Relaxed surfaces of RhPd2Be3 (P-3m1)

Miller indices refer to the conventional cell with roughly a = 4.0 Å, c = 4.8 Å. A slab's termination, or an adsorbate's site, needn't be the most stable one. Unless it was free, the lattice is the bulk crystal's, which may come from another functional.

A (10-12) slab (18 Be, 12 Pd and 6 Rh atoms), relaxed in r2SCAN:
36
Lattice="3.946 0 0 0 8.3712 0 0 0 24.3015" pbc="T T F"
Pd 1.973 0.002 7.23
Pd 1.973 2.802 7.216
Be 0 1.446 7.341
Be 0 4.246 7.322
Rh 1.973 5.59 7.293
Be 0 6.876 7.274
Be 1.973 4.174 9.127
Be 1.973 1.425 9.173
Rh 0 2.804 9.195
Be 1.973 6.971 9.16
Pd 0 8.362 9.171
Pd 0 5.59 9.262
Rh 1.973 0 11.141
Be 0 1.374 11.11
Pd 1.973 2.799 11.165
Be 0 4.178 11.19
Pd 1.973 5.571 11.175
Be 0 7.009 11.211
Pd 0 0.012 13.126
Be 1.973 1.405 13.111
Pd 0 2.784 13.137
Be 1.973 6.945 13.09
Be 1.973 4.209 13.192
Rh 0 5.583 13.161
Pd 1.973 8.365 15.04
Rh 1.973 2.779 15.107
Be 0 4.158 15.129
Pd 1.973 5.592 15.13
Be 0 6.983 15.142
Be 0 1.409 15.174
Be 1.973 1.337 16.979
Be 1.973 4.137 16.961
Be 1.973 7.078 17.028
Rh 0 8.364 17.009
Pd 0 2.781 17.086
Pd 0 5.581 17.072

A (11-20) slab (18 Be, 12 Pd and 6 Rh atoms), relaxed in r2SCAN:
36
Lattice="4.8336 0 0 0 6.8347 0 0 0 24.2051" pbc="T T F"
Rh 0 0 7.226
Be 2.417 0 7.217
Pd 3.193 2.266 7.184
Pd 1.64 4.569 7.184
Be 0.756 2.242 7.283
Be 4.078 4.593 7.283
Be 4.093 1.125 9.11
Rh 0 3.417 9.128
Be 2.417 3.417 9.098
Be 0.74 5.71 9.11
Pd 1.633 1.133 9.177
Pd 3.201 5.701 9.177
Rh 0 0 11.129
Be 2.417 0 11.139
Be 0.753 2.28 11.117
Pd 3.211 2.28 11.104
Pd 1.623 4.555 11.104
Be 4.08 4.555 11.117
Pd 1.623 1.138 13.101
Be 4.08 1.137 13.088
Rh 0 3.417 13.076
Be 2.417 3.417 13.066
Be 0.753 5.697 13.088
Pd 3.211 5.697 13.101
Pd 3.201 2.284 15.028
Pd 1.633 4.551 15.028
Rh 0 0 15.077
Be 2.417 0 15.107
Be 0.74 2.293 15.095
Be 4.093 4.542 15.095
Be 4.078 1.176 16.922
Be 0.756 5.659 16.922
Pd 1.64 1.151 17.021
Rh 0 3.417 16.979
Be 2.417 3.417 16.988
Pd 3.193 5.684 17.021

A (10-10) slab (15 Be, 10 Pd and 5 Rh atoms), relaxed in r2SCAN:
30
Lattice="3.946 0 0 0 4.8336 0 0 0 30.2877" pbc="T T F"
Pd 0 3.17 7.248
Be 0 0.742 7.384
Rh 1.973 0.069 8.268
Be 1.973 2.406 8.27
Be 0 4.082 9.408
Pd 0 1.629 9.503
Be 1.973 0.743 10.568
Pd 1.973 3.217 10.573
Be 0 2.422 11.746
Rh 0 4.824 11.73
Pd 1.973 1.632 12.862
Be 1.973 4.09 12.865
Be 0 0.748 13.991
Pd 0 3.207 14.011
Rh 1.973 0 15.144
Be 1.973 2.417 15.144
Pd 0 1.627 16.277
Be 0 4.086 16.297
Be 1.973 0.743 17.423
Pd 1.973 3.201 17.426
Be 0 2.412 18.542
Rh 0 0.01 18.558
Pd 1.973 1.617 19.715
Be 1.973 4.09 19.72
Pd 0 3.204 20.784
Be 0 0.752 20.879
Be 1.973 2.428 22.017
Rh 1.973 4.764 22.019
Be 0 4.092 22.904
Pd 0 1.664 23.039

A (0001) slab (18 Be, 12 Pd and 6 Rh atoms), relaxed in r2SCAN:
36
Lattice="3.946 0 0 0 6.8347 0 0 0 28.8409" pbc="T T F"
Be 0 6.818 7.521
Pd 1.973 1.104 7.977
Pd 0 4.604 8.007
Be 0 2.285 8.829
Be 1.973 5.7 8.765
Rh 1.973 3.392 9.575
Rh 0 0.022 9.66
Be 1.973 1.169 10.349
Be 0 4.529 10.307
Pd 0 2.281 11.236
Pd 1.973 5.696 11.205
Be 1.973 3.419 11.959
Be 0 6.834 12.049
Pd 1.973 1.136 12.804
Pd 0 4.561 12.787
Be 0 2.278 13.667
Be 1.973 5.696 13.673
Rh 1.973 3.421 14.405
Rh 0 6.831 14.436
Be 1.973 1.14 15.174
Be 0 4.556 15.168
Pd 0 2.281 16.037
Pd 1.973 5.691 16.054
Be 1.973 3.418 16.792
Be 0 6.833 16.882
Pd 1.973 1.136 17.605
Pd 0 4.556 17.636
Be 0 2.249 18.492
Be 1.973 5.723 18.534
Rh 1.973 3.395 19.181
Rh 0 0.026 19.266
Be 1.973 1.133 20.012
Be 0 4.552 20.075
Pd 1.973 5.648 20.834
Pd 0 2.313 20.863
Be 1.973 3.434 21.32

A (10-13) slab (48 Be, 32 Pd and 16 Rh atoms), relaxed in r2SCAN:
96
Lattice="7.892 0 0 1.973 11.3344 0 0 0 25.9988" pbc="T T F"
Be 7.893 1.232 7.47
Pd 1.951 2.39 7.482
Pd 5.939 2.384 7.48
Be 3.945 3.811 7.829
Be 7.892 3.753 7.792
Rh 1.984 5.138 7.983
Rh 5.908 5.132 7.978
Be 3.949 6.42 8.19
Be 7.889 6.394 8.184
Pd 1.97 7.906 8.378
Pd 5.922 7.897 8.389
Be 3.94 9.298 8.734
Be 7.899 9.302 8.733
Pd 1.974 10.685 8.781
Pd 5.918 10.675 8.837
Be 1.968 0.713 9.126
Be 5.924 0.711 9.124
Rh 3.945 2.072 9.385
Rh 7.892 2.076 9.459
Be 1.997 3.419 9.557
Be 5.894 3.415 9.555
Pd 3.946 4.823 9.936
Pd 7.892 4.801 9.917
Be 1.971 6.186 10.043
Be 5.921 6.184 10.045
Pd 7.892 7.549 10.296
Pd 3.946 7.561 10.302
Be 1.972 8.962 10.542
Be 5.92 8.977 10.538
Rh 3.937 10.319 10.791
Rh 7.9 10.316 10.788
Be 3.944 0.335 10.978
Be 7.893 0.314 11.008
Pd 1.974 1.715 11.344
Pd 5.918 1.712 11.343
Be 3.946 3.057 11.551
Be 7.893 3.09 11.615
Pd 1.972 4.454 11.8
Pd 5.92 4.451 11.798
Be 3.949 5.868 12.093
Be 7.89 5.864 12.085
Rh 1.973 7.218 12.234
Rh 5.919 7.222 12.241
Be 3.948 8.578 12.448
Be 7.89 8.574 12.443
Pd 1.972 9.972 12.733
Pd 5.919 9.977 12.733
Be 1.973 0.002 12.999
Be 5.919 0 13
Pd 3.946 1.359 13.266
Pd 7.893 1.364 13.266
Be 1.975 2.763 13.556
Be 5.917 2.759 13.551
Rh 3.946 4.114 13.758
Rh 7.892 4.119 13.765
Be 1.975 5.472 13.914
Be 5.916 5.468 13.906
Pd 3.945 6.885 14.201
Pd 7.893 6.883 14.199
Be 1.972 8.247 14.384
Be 5.919 8.279 14.448
Pd 3.947 9.625 14.656
Pd 7.891 9.621 14.655
Be 1.972 11.022 14.991
Be 5.921 11.002 15.021
Rh 1.965 1.021 15.211
Rh 5.928 1.018 15.208
Be 3.945 2.36 15.461
Be 7.893 2.375 15.457
Pd 1.973 3.787 15.702
Pd 5.919 3.775 15.697
Be 3.944 5.152 15.954
Be 7.894 5.15 15.956
Pd 1.973 6.536 16.081
Pd 5.919 6.513 16.063
Be 3.971 7.922 16.444
Be 7.868 7.918 16.442
Rh 1.973 9.26 16.54
Rh 5.92 9.264 16.614
Be 3.941 10.625 16.875
Be 7.897 10.623 16.872
Pd 3.947 0.662 17.161
Pd 7.891 0.652 17.218
Be 1.966 2.034 17.265
Be 5.925 2.038 17.264
Pd 3.943 3.44 17.61
Pd 7.895 3.43 17.621
Be 1.976 4.942 17.815
Be 5.916 4.916 17.809
Rh 3.957 6.204 18.02
Rh 7.881 6.198 18.016
Be 5.92 7.525 18.17
Be 1.974 7.583 18.207
Pd 7.914 8.947 18.517
Pd 3.926 8.952 18.519
Be 1.972 10.105 18.529
